Relaxed structures from a DFT study of H at the asymmetric 52.2° grain boundary (3 -4 0)/(2 -11 10) (Σ75) in bcc Mo

They can include metastable forms and reference structures, such as a clean host or a free molecule. Learned potentials proposed many of the starting structures, and made any amorphous part.

A form of the boundary (H16Mo294), relaxed in r2SCAN:
310
Lattice="9.4523 0 0.0017 -3.1508 15.7539 -0.001 2.7338 -0.9206 31.5424" pbc="T T T"
Mo -1.575 7.877 0
Mo 1.574 7.876 0.004
Mo 0.024 5.673 0.316
Mo 3.174 5.679 0.311
Mo 6.323 5.674 0.308
Mo 1.606 3.471 0.625
Mo 4.756 3.471 0.62
Mo 7.907 3.469 0.625
Mo 0.012 1.254 0.937
Mo 3.166 1.254 0.941
Mo 6.313 1.253 0.938
Mo -1.591 14.806 1.264
Mo 1.558 14.806 1.271
Mo 4.706 14.804 1.263
Mo -0.035 12.616 1.579
Mo 3.112 12.606 1.584
Mo 6.266 12.612 1.58
Mo -1.613 10.4 1.888
Mo 1.542 10.396 1.903
Mo 4.69 10.403 1.895
Mo 0.002 8.18 2.208
Mo 3.148 8.182 2.222
Mo 6.288 8.179 2.206
Mo 1.609 5.983 2.542
Mo 4.757 5.991 2.534
Mo 7.911 5.984 2.532
Mo 0.051 3.792 2.826
Mo 3.199 3.804 2.82
Mo 6.351 3.804 2.821
Mo 1.611 1.572 3.113
Mo 4.761 1.577 3.119
Mo 7.905 1.567 3.118
Mo -0.022 15.105 3.5
Mo 3.114 15.104 3.497
Mo 6.269 15.106 3.478
Mo -1.637 12.934 3.787
Mo 1.508 12.944 3.807
Mo 4.661 12.939 3.787
Mo 3.076 10.727 4.09
Mo 6.222 10.743 4.07
Mo -0.075 10.752 4.06
Mo 1.592 8.473 4.416
Mo 4.694 8.501 4.419
Mo 7.842 8.484 4.357
Mo 0.071 6.255 4.793
Mo 3.22 6.284 4.799
Mo 6.373 6.27 4.783
Mo 1.69 4.106 5.049
Mo 4.844 4.132 5.035
Mo 7.999 4.113 5.041
Mo 0.098 1.875 5.216
Mo 3.259 1.891 5.223
Mo 6.39 1.888 5.218
Mo -1.668 15.418 5.683
Mo 4.651 15.378 5.702
Mo 1.545 15.432 5.755
Mo -0.185 13.245 6.122
Mo 2.957 13.242 6.077
Mo 6.144 13.297 6.081
Mo 1.39 11.043 6.227
Mo 4.557 11.126 6.236
Mo 7.681 11.093 6.233
Mo -0.113 8.806 6.347
Mo 6.232 8.792 6.458
Mo 3.151 8.813 6.613
Mo 4.905 6.598 7.057
Mo 8.012 6.608 7.131
Mo 1.818 6.464 7.199
Mo 1.897 1.973 7.316
Mo 8.097 1.973 7.276
Mo 0.257 4.183 7.288
Mo 3.429 4.317 7.261
Mo 6.589 4.382 7.282
H 0.135 14.75 7.255
Mo 5.036 2.188 7.379
H 1.035 0.161 7.516
H 7.49 0.183 7.55
H 4.795 0.257 7.698
H 0.143 5.946 8.137
Mo 1.078 8.927 8.447
Mo 7.823 9.516 8.484
Mo 5.203 10.205 8.506
Mo 2.624 11.099 8.491
Mo 4.165 13.278 8.549
H 7.306 7.575 8.644
Mo -0.075 11.745 8.555
Mo 6.757 12.439 8.556
Mo 1.484 13.979 8.646
H 2.554 7.563 8.669
Mo -1.211 14.743 8.727
H 5.316 7.104 8.926
Mo 5.641 15.469 8.879
Mo 6.108 0.433 9.124
Mo 3.399 1.162 9.361
Mo 0.657 2.012 9.494
Mo 7.531 2.801 9.544
Mo 4.917 3.47 9.62
Mo 2.277 4.163 9.626
Mo 9.102 4.966 9.765
Mo 6.502 5.677 9.78
Mo 3.887 6.328 9.863
Mo 1.367 7.051 10.199
Mo 8.246 7.794 10.307
Mo 5.59 8.552 10.39
Mo 3.034 9.316 10.515
Mo 0.408 10.088 10.654
Mo 7.232 10.791 10.703
Mo 4.609 11.542 10.735
Mo 1.978 12.298 10.813
Mo -0.67 13 10.888
Mo 6.157 13.734 10.956
Mo 3.519 14.462 11.066
Mo 0.851 15.161 11.198
Mo 1.346 0.141 11.342
Mo 8.161 0.878 11.442
Mo 5.535 1.616 11.558
Mo 2.888 2.353 11.678
Mo 9.708 3.111 11.802
Mo 7.076 3.849 11.881
Mo 4.451 4.585 11.949
Mo 1.845 5.29 12.094
Mo 8.68 6.033 12.223
Mo 6.067 6.762 12.299
Mo 3.461 7.5 12.419
Mo 0.857 8.249 12.568
Mo 7.694 8.993 12.665
Mo 5.092 9.728 12.753
Mo 2.488 10.474 12.852
Mo -0.155 11.223 12.959
Mo 6.664 11.959 13.04
Mo 4.042 12.685 13.122
Mo 1.41 13.411 13.224
Mo -1.234 14.15 13.328
Mo 5.578 14.874 13.434
Mo 6.09 -0.155 13.539
Mo 3.457 0.578 13.653
Mo 10.268 1.311 13.765
Mo 7.629 2.046 13.874
Mo 5.003 2.782 13.978
Mo 2.385 3.518 14.083
Mo 9.2 4.254 14.194
Mo 6.574 4.991 14.29
Mo 3.97 5.727 14.394
Mo 1.358 6.464 14.518
Mo 8.185 7.202 14.625
Mo 5.571 7.944 14.728
Mo 2.97 8.686 14.833
Mo 0.35 9.428 14.95
Mo 7.171 10.166 15.055
Mo 4.552 10.904 15.154
Mo 1.934 11.64 15.253
Mo -0.697 12.373 15.354
Mo 6.122 13.105 15.453
Mo 3.491 13.836 15.559
Mo 0.858 14.565 15.665
Mo 1.37 -0.461 15.771
Mo 8.183 0.267 15.877
Mo 5.549 0.997 15.983
Mo 2.919 1.728 16.089
Mo 9.738 2.46 16.188
Mo 7.107 3.193 16.289
Mo 4.489 3.929 16.388
Mo 1.87 4.667 16.487
Mo 8.691 5.405 16.592
Mo 6.071 6.146 16.709
Mo 3.47 6.889 16.814
Mo 0.856 7.63 16.917
Mo 7.683 8.368 17.024
Mo 5.071 9.105 17.147
Mo 2.467 9.841 17.252
Mo -0.159 10.578 17.347
Mo 6.656 11.314 17.459
Mo 4.038 12.051 17.564
Mo 1.412 12.787 17.668
Mo -1.227 13.521 17.776
Mo 5.584 14.255 17.888
Mo 2.951 14.987 18.003
Mo 3.463 -0.042 18.108
Mo 10.275 0.683 18.213
Mo 7.631 1.421 18.318
Mo 4.998 2.148 18.419
Mo 2.377 2.873 18.502
Mo 9.196 3.61 18.583
Mo 6.553 4.359 18.69
Mo 3.948 5.104 18.789
Mo 1.346 5.839 18.877
Mo 8.183 6.583 18.974
Mo 5.58 7.332 19.123
Mo 2.974 8.071 19.243
Mo 0.361 8.8 19.319
Mo 7.196 9.543 19.447
Mo 4.59 10.247 19.592
Mo 1.965 10.984 19.661
Mo -0.667 11.722 19.739
Mo 6.153 12.48 19.864
Mo 3.505 13.217 19.984
Mo 0.88 13.954 20.1
Mo 7.695 14.691 20.2
Mo 8.19 -0.329 20.344
Mo 5.521 0.371 20.476
Mo 2.884 1.099 20.586
Mo 9.711 1.832 20.654
Mo 7.063 2.534 20.729
Mo 4.432 3.291 20.807
Mo 1.809 4.042 20.839
Mo 8.633 4.745 20.887
Mo 6.006 5.516 21.027
Mo 3.451 6.28 21.151
Mo 0.795 7.038 21.235
Mo 7.674 7.782 21.342
Mo 5.154 8.504 21.679
Mo 2.539 9.156 21.762
Mo -0.061 9.866 21.777
Mo 6.764 10.669 21.916
Mo 4.124 11.362 21.922
Mo 1.51 12.031 21.997
Mo 8.384 12.82 22.047
Mo 5.642 13.671 22.181
Mo 2.933 14.399 22.417
H 3.725 7.728 22.616
Mo 3.4 -0.636 22.662
Mo 10.252 0.09 22.815
Mo 7.557 0.854 22.896
H 1.735 7.257 22.898
H 6.486 7.27 22.873
Mo 4.876 1.554 22.993
Mo 2.284 2.394 22.986
Mo 9.116 3.087 22.986
Mo 3.838 4.627 23.036
Mo 6.416 3.734 23.051
Mo 1.218 5.316 23.058
Mo 7.963 5.906 23.095
H 8.898 8.887 23.405
H 4.246 14.576 23.844
H 1.551 14.65 23.992
H 8.006 14.671 24.026
Mo 4.005 12.644 24.163
Mo 7.144 12.86 24.226
H 8.905 0.082 24.287
Mo 7.223 8.368 24.343
Mo 2.451 10.45 24.26
Mo 5.612 10.515 24.281
Mo 8.784 10.65 24.254
Mo 0.944 12.859 24.266
Mo 1.029 8.225 24.411
Mo 4.136 8.235 24.484
Mo 5.89 6.02 24.929
Mo 2.809 6.04 25.084
Mo 9.154 6.027 25.195
Mo 1.359 3.739 25.309
Mo 4.484 3.706 25.306
Mo 7.651 3.79 25.315
Mo 9.225 1.587 25.42
Mo 2.896 1.536 25.46
Mo 6.084 1.59 25.465
Mo 7.496 -0.599 25.787
Mo 4.39 -0.546 25.84
Mo 10.708 -0.586 25.859
Mo 2.651 12.945 26.324
Mo 5.782 12.941 26.319
Mo 8.943 12.957 26.325
Mo 1.042 10.719 26.501
Mo 4.197 10.701 26.507
Mo 7.351 10.727 26.493
Mo 5.821 8.549 26.743
Mo 8.97 8.577 26.749
Mo 2.668 8.562 26.759
Mo 4.347 6.331 27.123
Mo 7.448 6.36 27.126
Mo 1.199 6.348 27.185
Mo 2.819 4.089 27.472
Mo 5.965 4.106 27.452
Mo 9.116 4.08 27.482
Mo 7.533 1.888 27.734
Mo 4.38 1.894 27.755
Mo 10.678 1.898 27.755
Mo 5.927 -0.271 28.045
Mo 9.063 -0.273 28.042
Mo 2.772 -0.274 28.064
Mo 1.135 13.266 28.424
Mo 4.279 13.256 28.423
Mo 7.429 13.26 28.429
Mo 2.69 11.028 28.721
Mo 5.842 11.029 28.722
Mo 8.99 11.04 28.716
Mo 1.13 8.848 29.01
Mo 4.284 8.842 29.008
Mo 7.432 8.849 29
Mo 2.753 6.654 29.336
Mo 5.892 6.651 29.32
Mo 9.039 6.653 29.334
Mo 4.351 4.429 29.647
Mo 7.499 4.436 29.639
Mo 10.654 4.433 29.654
Mo 2.775 2.22 29.962
Mo 5.929 2.226 29.957
Mo 9.076 2.216 29.963
Mo 4.335 0.029 30.279
Mo 7.483 0.026 30.271
Mo 10.631 0.027 30.278
Mo 2.728 13.58 30.604
Mo 5.875 13.579 30.601
Mo 9.029 13.579 30.605
Mo 1.134 11.364 30.917
Mo 4.285 11.361 30.922
Mo 7.435 11.361 30.917
Mo 2.718 9.159 31.234
Mo 5.866 9.154 31.231
Mo 9.016 9.159 31.226
Mo 7.467 6.957 31.538
